Relaxed structures from a DFT study of an N vacancy near the interface of Si2N2O on Si(001)

They can include metastable forms and reference structures, such as a clean host or a free molecule. Learned potentials proposed many of the starting structures, and made any amorphous part.

A reaction's end (H9N49O25Si161, charge +2), relaxed in r2SCAN:
244
Lattice="11.5491 0 0 0 11.5491 0 -0.0578 0.2343 28.0609" pbc="T T T"
O 7.306 7.401 0.057
N 11.308 0.184 0.176
N 3.483 3.268 0.338
Si 9.456 3.868 0.747
Si 6.542 11.445 0.721
Si 1.351 0.281 0.928
Si 5.083 3.651 0.917
Si 5.871 7.593 0.869
Si 1.336 7.765 0.933
Si 9.685 0.065 1.001
Si 10.447 7.776 0.982
Si 2.068 3.961 1.155
Si 5.811 1.783 2.119
Si 9.601 5.842 2.08
Si 5.958 9.601 2.118
Si 1.883 9.781 2.074
Si 5.559 5.672 2.18
Si 9.502 2.028 2.27
Si 1.909 5.947 2.348
Si 9.738 9.641 2.257
Si 1.658 2.042 2.435
Si 7.624 5.798 3.445
Si 3.892 9.735 3.392
Si 3.8 1.898 3.496
Si 7.609 1.972 3.613
Si 11.46 5.758 3.592
Si 7.778 9.59 3.589
Si 0.068 9.726 3.632
Si 3.806 5.911 3.687
Si 11.341 2.029 3.756
Si 3.82 3.869 4.871
Si 7.658 3.929 4.902
Si 7.671 7.68 4.924
Si 11.521 7.745 4.923
Si 3.855 7.876 4.919
Si 3.822 11.577 4.894
Si 7.684 11.562 4.922
Si 11.495 0.061 5.02
Si 11.465 3.94 5.053
Si 1.915 0.065 6.296
Si 5.747 0.052 6.266
Si 1.917 3.892 6.273
Si 5.73 3.936 6.252
Si 9.53 3.938 6.34
Si 9.595 7.737 6.303
Si 1.914 7.777 6.274
Si 5.756 7.793 6.304
Si 9.565 11.59 6.343
Si 1.914 1.995 7.649
Si 5.752 2.01 7.608
Si 1.933 5.825 7.615
Si 5.725 5.84 7.642
Si 9.571 1.997 7.666
Si 9.58 5.838 7.698
Si 1.891 9.695 7.655
Si 5.753 9.717 7.667
Si 9.569 9.67 7.687
Si 3.839 2.031 8.99
Si 7.648 2.018 9.011
Si 11.523 2.01 8.992
Si 0.007 5.809 8.985
Si 3.815 5.826 9.017
Si 7.641 5.845 9.03
Si 3.821 9.719 9.02
Si 11.524 9.696 9.019
Si 7.651 9.725 9.054
Si 0.003 7.732 10.324
Si 3.82 7.765 10.335
Si -0.02 0.105 10.356
Si 3.832 0.137 10.359
Si 7.654 0.13 10.398
Si -0.007 3.91 10.395
Si 3.813 3.914 10.414
Si 7.655 3.917 10.408
Si 7.641 7.776 10.363
Si 9.613 7.748 11.638
Si 9.61 0.126 11.713
Si 1.911 0.186 11.714
Si 5.716 7.747 11.711
Si 1.915 7.779 11.697
Si 5.724 0.149 11.763
Si 1.892 3.919 11.811
Si 5.731 3.905 11.787
Si 9.606 3.916 11.751
Si 9.627 9.684 12.94
Si 1.906 9.77 12.949
Si 5.694 9.706 12.982
Si 5.743 5.839 13.115
Si 1.922 5.893 13.114
Si 9.574 5.877 13.054
Si 5.725 2.035 13.243
Si 9.654 2.006 13.156
Si 1.892 2.022 13.252
Si 7.67 9.575 14.195
Si 3.773 9.746 14.335
Si 0.002 9.872 14.273
Si 11.493 6.011 14.385
Si 7.74 1.96 14.512
Si 3.85 5.84 14.513
Si 7.677 5.799 14.464
Si 3.799 2.034 14.692
Si 11.51 2.076 14.664
Si -0.032 8.031 15.639
Si 7.676 11.397 15.59
Si 7.597 7.78 15.715
Si 3.779 7.855 15.715
Si 0.008 4.205 15.843
Si 7.832 3.904 15.887
Si 3.815 11.507 15.897
Si 11.436 11.557 15.926
Si 3.825 4.04 16.088
Si 9.555 8.25 16.886
Si 5.857 10.739 16.886
Si 1.838 7.941 17.041
Si 5.658 8.228 17.043
Si 5.923 3.7 17.221
Si 1.835 11.233 17.223
Si 9.38 11.152 17.169
Si 9.743 4.427 17.308
Si 1.812 4.681 17.302
N 1.85 9.563 17.932
O 9.313 1.032 18.026
N 1.676 6.346 17.987
N 9.118 9.611 18.06
N 6.095 2.241 18.295
H 10.075 3.382 18.303
Si 9.747 6.594 18.42
O 5.339 7.324 18.435
N 1.976 0.784 18.61
O 1.523 3.629 18.562
N 6.373 4.731 18.615
Si 6.192 0.544 18.712
N 8.25 7.161 19.09
Si 5.545 6.008 19.37
Si 8.89 1.498 19.505
Si 1.747 2.316 19.466
Si 6.671 3.313 19.522
Si 8.302 8.86 19.453
Si 1.097 6.61 19.608
N 11.004 7.081 19.617
Si 1.602 9.574 19.612
N 4.873 11.292 19.61
Si 3.339 0.445 19.71
N 7.529 0.507 19.886
N 4.129 5.169 19.909
H 7.966 6.688 19.943
O 6.82 9.408 19.911
N 8.262 3.043 20.007
N 3.366 2.137 20.096
O 0.056 9.714 20.106
N 2.068 8.009 20.18
O 10.186 1.258 20.46
N 2.531 10.696 20.575
Si 4.15 3.526 20.698
Si 10.815 8.412 20.704
Si 5.539 10.072 20.699
O 6.247 6.488 20.844
O 5.737 3.212 20.878
N 1.395 5.516 20.877
N 0.845 2.648 21.002
N 9.197 8.768 20.956
Si 3.104 5.687 21.168
N 4.749 8.65 21.414
Si 3.182 7.986 21.478
Si 7.512 0.347 21.591
Si 10.881 2.158 21.625
Si 8.427 3.274 21.722
Si 1.41 4.069 21.831
O 10.031 3.541 21.881
N 3.146 4.129 21.948
N 6.053 11.11 21.984
Si 5.891 7.475 22.085
H 7.657 4.423 22.16
O 11.488 8.157 22.203
Si 2.403 10.676 22.228
N 8.719 10.966 22.34
N 8.041 1.765 22.515
H 1.384 8.66 22.546
Si 8.656 9.284 22.488
N 7.134 8.446 22.793
N 2.363 8.975 22.78
O 1.068 11.29 22.84
O 3.648 11.225 23.029
N 10.772 1.399 23.205
H 5.905 2.39 23.233
N 5.059 1.843 23.334
Si 5.177 11.682 23.296
Si 9.14 0.702 23.418
N 0.873 4.319 23.512
N 5.224 6.311 23.452
H 6.777 8.765 23.694
O 7.896 5.994 23.789
Si 11.01 7.995 23.771
Si 0.771 0.97 23.877
N 2.161 2.014 23.91
N 10.482 6.42 23.933
N 9.696 9.082 23.926
Si 3.829 2.372 24.332
Si 3.905 5.675 24.358
N 3.521 4.087 24.549
Si 11.298 5.067 24.503
Si 6.497 5.943 24.564
Si 2.187 9.213 24.588
Si 1.861 3.526 24.685
Si 9.144 5.848 24.786
N 0.872 8.099 24.801
H 1.807 10.56 24.863
N 5.55 11.251 24.89
N 8.525 11.54 24.904
N 9.844 4.283 25.021
O 6.492 4.463 25.22
H 5.402 10.306 25.218
Si 9.176 10.005 25.297
O 0.56 0.573 25.434
N 3.145 6.608 25.508
O 3.529 9.101 25.527
O 6.382 7.13 25.675
N 4.071 1.892 25.98
N 0.556 5.521 25.991
Si 1.433 6.926 25.955
Si 5.436 0.885 26.125
N 6.837 1.921 26.145
O 8.033 9.157 26.095
O 8.826 6.616 26.18
N 9.793 1.686 26.311
N 1.581 3.166 26.338
O 10.39 10.424 26.297
Si 8.246 0.948 26.381
Si 9.733 3.375 26.47
Si 10.967 0.413 26.557
Si 6.845 3.59 26.601
Si 7.648 7.668 26.57
Si 3.532 7.899 26.656
Si 2.908 2.347 27.171
Si 0.753 4.341 27.308
N 8.336 3.843 27.363
N 1.965 7.737 27.374
O 5.724 4.201 27.546
O 5.438 11.592 27.512
H 9.991 8.126 27.622
N 10.749 3.898 27.728
O 4.706 8.018 27.701
O 2.361 0.938 27.799
N 8.129 0.259 28.008
